Relaxed structures: I4/mmm In(101) on Fm-3m AcH2(110)

10 cells of In(101) on 4 of AcH2(110), with [10-1] along [001]; the film is strained by +2.4% and +0.9% in the plane and −2.7% along its normal. The learned potential PET-MAD placed the film on the substrate, for up to three pairs of terminations. DFT then relaxed up to 6 Å on each side of the interface, with the rest of the substrate held and the rest of the film rigid, and the same atoms of each slab alone.

The interface (Ac24H48In50), relaxed in r2SCAN+rVV10:
122
Lattice="0 5.9013 0 -16.6913 0 0 0 0 38.4" pbc="T T F"
H -12.518 1.608 7.609
H -8.345 1.608 7.609
H -4.172 1.608 7.609
H 0.001 1.608 7.609
Ac -14.604 2.959 7.631
Ac -10.431 2.959 7.631
Ac -6.258 2.959 7.631
Ac -2.085 2.959 7.631
H -12.521 4.307 7.615
H -8.348 4.307 7.615
H -4.175 4.307 7.615
H -0.002 4.307 7.615
Ac -12.518 0.006 9.582
Ac -8.346 0.006 9.582
Ac -4.173 0.006 9.582
Ac 0 0.006 9.582
H -14.612 1.49 9.565
H -10.44 1.49 9.565
H -6.267 1.49 9.565
H -2.094 1.49 9.565
H -14.607 4.423 9.566
H -10.434 4.423 9.566
H -6.261 4.423 9.566
H -2.088 4.423 9.566
H -12.518 1.493 11.636
H -8.346 1.493 11.636
H -4.173 1.493 11.636
H 0 1.493 11.636
H -12.524 4.416 11.637
H -8.352 4.416 11.637
H -4.179 4.416 11.637
H -0.006 4.416 11.637
Ac -14.605 2.955 11.675
Ac -10.432 2.955 11.675
Ac -6.259 2.955 11.675
Ac -2.086 2.955 11.675
Ac -12.514 0.009 13.674
Ac -8.351 0.001 13.662
Ac -4.167 0.001 13.659
Ac -0.004 0.008 13.675
H -6.258 1.452 13.745
H -14.604 1.468 13.766
H -10.431 1.468 13.755
H -2.086 1.468 13.754
H -10.434 4.443 13.754
H -6.259 4.447 13.752
H -2.083 4.441 13.755
H -14.604 4.454 13.759
H -16.689 1.466 15.8
H -12.514 1.465 15.798
H -8.359 1.454 15.772
H -4.155 1.453 15.767
H -8.353 4.44 15.769
H -4.161 4.435 15.76
H -12.508 4.466 15.802
H -0.005 4.466 15.806
Ac -6.258 2.938 15.888
Ac -14.602 2.972 15.908
Ac -10.431 2.956 15.864
Ac -2.083 2.954 15.865
H -6.253 1.099 17.333
H -6.258 4.766 17.339
H -14.604 1.153 17.385
H -14.602 4.772 17.428
H -10.427 1.214 17.511
H -2.082 1.208 17.505
H -10.439 4.679 17.543
H -2.064 4.668 17.548
Ac -8.334 5.892 17.916
Ac -4.171 5.881 17.899
Ac -16.68 0.022 17.965
Ac -12.524 0.021 17.958
In -7.816 2.914 19.627
In -4.721 2.896 19.587
In -12.97 3.005 19.727
In -16.218 3.027 19.76
In -10.423 1.472 20.525
In -2.087 1.502 20.478
In -10.298 4.448 20.543
In -2.26 4.469 20.595
In -6.207 5.432 20.834
In -14.601 0.646 20.932
In -6.167 2.218 22.465
In -14.489 3.988 22.464
In -12.594 1.631 23.058
In -16.471 1.694 23.091
In -8.048 4.85 23.135
In -9.259 1.874 23.204
In -3.062 1.898 23.228
In -11.393 4.642 23.247
In -0.906 4.682 23.194
In -4.341 4.88 23.153
In -14.531 2.851 25.706
In -11.193 2.851 25.706
In -7.855 2.851 25.706
In -4.516 2.851 25.706
In -1.178 2.851 25.706
In -16.2 5.801 25.706
In -12.862 5.801 25.706
In -9.524 5.801 25.706
In -6.186 5.801 25.706
In -2.847 5.801 25.706
In -14.53 0.902 28.264
In -11.192 0.902 28.264
In -7.854 0.902 28.264
In -4.516 0.902 28.264
In -1.177 0.902 28.264
In -16.2 3.852 28.264
In -12.861 3.852 28.264
In -9.523 3.852 28.264
In -6.185 3.852 28.264
In -2.846 3.852 28.264
In -16.2 1.917 30.917
In -12.861 1.917 30.917
In -9.523 1.917 30.917
In -6.185 1.917 30.917
In -2.847 1.917 30.917
In -14.531 4.867 30.917
In -11.192 4.867 30.917
In -7.854 4.867 30.917
In -4.516 4.867 30.917
In -1.178 4.867 30.917

The strained slab of I4/mmm In(101) alone (In50), relaxed in r2SCAN+rVV10:
50
Lattice="0 5.9013 0 -16.6913 0 0 0 0 24" pbc="T T F"
In -14.523 0.854 6.778
In -11.184 0.854 6.778
In -7.846 0.854 6.778
In -4.508 0.854 6.778
In -1.17 0.854 6.778
In -16.192 3.805 6.778
In -12.854 3.805 6.778
In -9.515 3.805 6.778
In -6.177 3.805 6.778
In -2.839 3.805 6.778
In -16.197 1.862 9.46
In -12.859 1.862 9.46
In -9.521 1.862 9.46
In -6.183 1.862 9.46
In -2.844 1.862 9.46
In -14.528 4.812 9.46
In -11.19 4.812 9.46
In -7.852 4.812 9.46
In -4.513 4.812 9.46
In -1.175 4.812 9.46
In -14.531 2.88 11.993
In -11.193 2.88 11.993
In -7.855 2.88 11.993
In -4.517 2.88 11.993
In -1.178 2.88 11.993
In -16.201 5.83 11.993
In -12.862 5.83 11.993
In -9.524 5.83 11.993
In -6.186 5.83 11.993
In -2.848 5.83 11.993
In -14.53 0.931 14.55
In -11.192 0.931 14.55
In -7.854 0.931 14.55
In -4.516 0.931 14.55
In -1.178 0.931 14.55
In -16.2 3.881 14.55
In -12.861 3.881 14.55
In -9.523 3.881 14.55
In -6.185 3.881 14.55
In -2.847 3.881 14.55
In -16.2 1.946 17.203
In -12.862 1.946 17.203
In -9.523 1.946 17.203
In -6.185 1.946 17.203
In -2.847 1.946 17.203
In -14.531 4.896 17.203
In -11.193 4.896 17.203
In -7.854 4.896 17.203
In -4.516 4.896 17.203
In -1.178 4.896 17.203
